Relaxed structures from a DFT study of interstitial N in HfZrO4 (Pc); polar orthorhombic phase, Hf and Zr in alternate (001) planes

They can include metastable forms, forms that only their symmetry keeps from distorting, and reference structures, such as a clean host or a free molecule. Many lattices were held, and may come from another functional. Learned potentials proposed many of the starting structures, and made any amorphous part.

A supercell with the defect (24 Hf, 1 N, 96 O and 24 Zr atoms, charge -2, net moment 1 μB), relaxed in HSE06:
145
Lattice="-5.2731 -10.1022 5.0861 -5.25 5.0511 -10.1482 5.2808 -5.0511 -10.1641" pbc="T T T"
Zr -0.155 -1.188 -17.77
O -1.412 -4.865 -16.49
O -1.406 0.189 -16.48
O -0.698 -2.18 -15.936
Hf 0.192 -3.875 -15.25
Hf -2.445 -6.227 -15.23
Hf -2.449 -1.162 -15.217
O -3.82 -5.24 -13.96
O -1.195 -4.86 -13.972
O -1.148 0.173 -13.968
O -3.755 -0.154 -13.942
O -4.543 -7.932 -13.392
O -1.923 -7.222 -13.416
O -4.544 -2.88 -13.441
O 0.728 -2.888 -13.447
O -1.913 -2.177 -13.423
Zr -2.771 -8.922 -12.675
Zr -5.413 -6.247 -12.682
Zr -0.146 -6.212 -12.697
Zr 2.488 -3.954 -12.695
Zr -2.778 -3.871 -12.697
Zr -0.116 -1.201 -12.704
Zr -2.731 1.195 -12.673
O -4.041 -10.285 -11.408
O -1.412 -9.929 -11.392
O -4.045 -5.235 -11.408
O 1.153 -5.154 -11.4
O -1.434 -4.874 -11.411
O 3.957 -4.698 -11.364
O -4.008 -0.19 -11.407
O -1.364 0.177 -11.422
O -3.331 -7.91 -10.863
O -5.966 -7.251 -10.862
O -0.69 -7.25 -10.873
O -3.364 -2.843 -10.909
O 1.925 -2.838 -10.893
O -5.994 -2.191 -10.857
O -0.715 -2.2 -10.907
O -3.28 2.147 -10.803
Hf 2.844 -6.232 -10.2
Hf -5.082 -3.873 -10.153
Hf -2.443 -1.168 -10.182
Hf -2.437 -11.308 -10.127
Hf -5.068 -8.927 -10.145
Hf 0.16 -8.944 -10.093
Hf -2.434 -6.233 -10.145
Hf 0.177 -3.85 -10.136
Hf -5.046 1.154 -10.116
O -3.808 -10.283 -8.885
O -1.202 -9.961 -8.857
O -3.812 -5.224 -8.888
O 1.441 -5.247 -8.891
O -6.443 -4.872 -8.88
O -1.183 -4.874 -8.882
O 4.068 -4.87 -8.881
O -3.814 -0.187 -8.895
O -6.455 0.166 -8.876
O -1.197 0.2 -8.921
O -1.924 -7.239 -8.365
O -4.566 -2.866 -8.388
O 0.742 -2.849 -8.393
O -1.918 -2.189 -8.433
O -1.925 -12.324 -8.324
O -4.543 -7.921 -8.346
O -7.149 -7.222 -8.343
O 3.328 -7.218 -8.302
O -7.205 -2.188 -8.337
O -4.557 2.161 -8.296
O 0.648 -7.964 -8.248
Zr -0.141 -1.164 -7.674
Zr -0.152 -11.32 -7.58
Zr -2.774 -8.916 -7.595
Zr 2.463 -8.906 -7.622
Zr -5.394 -6.226 -7.604
Zr -0.154 -6.222 -7.57
Zr -8.06 -3.9 -7.609
Zr 2.46 -3.883 -7.603
Zr -2.774 -3.85 -7.613
Zr -5.424 -1.208 -7.595
Zr -2.782 1.205 -7.627
O -4.065 -0.144 -6.377
O -1.394 0.195 -6.37
O -4.037 -10.279 -6.338
O 1.224 -10.284 -6.324
O -1.417 -9.923 -6.322
O -9.274 -5.266 -6.338
O -4.044 -5.224 -6.321
O 1.183 -5.196 -6.308
O -6.656 -4.856 -6.324
O -1.457 -4.872 -6.321
O -0.722 -2.229 -6.016
O -3.432 -2.789 -5.921
O -3.351 -7.897 -5.798
O 1.913 -7.899 -5.784
O -0.738 -7.267 -5.8
O -5.977 -7.237 -5.799
O -8.616 -2.858 -5.793
O 1.901 -2.843 -5.771
O -5.996 -2.188 -5.772
O -3.34 2.188 -5.788
O -0.676 -12.243 -5.723
Hf -2.434 -1.173 -5.156
Hf 0.205 -13.991 -5.076
Hf -2.444 -11.297 -5.063
Hf -5.072 -8.912 -5.084
Hf 0.172 -8.931 -5.083
Hf -7.718 -6.221 -5.072
Hf -5.064 -3.874 -5.055
Hf -2.446 -6.212 -5.026
Hf 0.125 -3.78 -4.966
O -3.863 -0.204 -3.87
O -3.824 -10.26 -3.829
O -1.193 -9.924 -3.8
O -9.09 -5.23 -3.8
O -3.8 -5.172 -3.792
O -1.082 -5.048 -3.842
O -6.455 -4.863 -3.799
N -1.648 -2.564 -3.782
O -1.234 0.154 -3.836
O -4.567 -7.902 -3.277
O -1.943 -12.279 -3.24
O -1.938 -7.264 -3.243
O -7.195 -7.203 -3.246
O -4.584 -2.857 -3.243
O 0.806 -2.852 -3.191
Zr -2.792 -8.92 -2.519
Zr -0.126 -6.259 -2.517
Zr -5.401 -6.213 -2.515
Zr -0.323 -1.26 -2.483
Zr -2.79 -3.688 -2.412
O -2.388 -1.597 -2.137
O -4.059 -10.282 -1.274
O -1.388 -4.826 -1.256
O -1.423 -9.921 -1.247
O -4.063 -5.236 -1.223
O -3.366 -7.901 -0.704
O -5.984 -7.25 -0.699
O -0.598 -2.142 -0.532
O -3.352 -2.986 -0.418
Hf -2.462 -11.281 0.015
Hf -5.087 -8.94 0.02
Hf -2.467 -6.204 0.005
O -3.831 -10.267 1.235
O -3.858 -5.272 1.303
O -4.588 -7.948 1.83
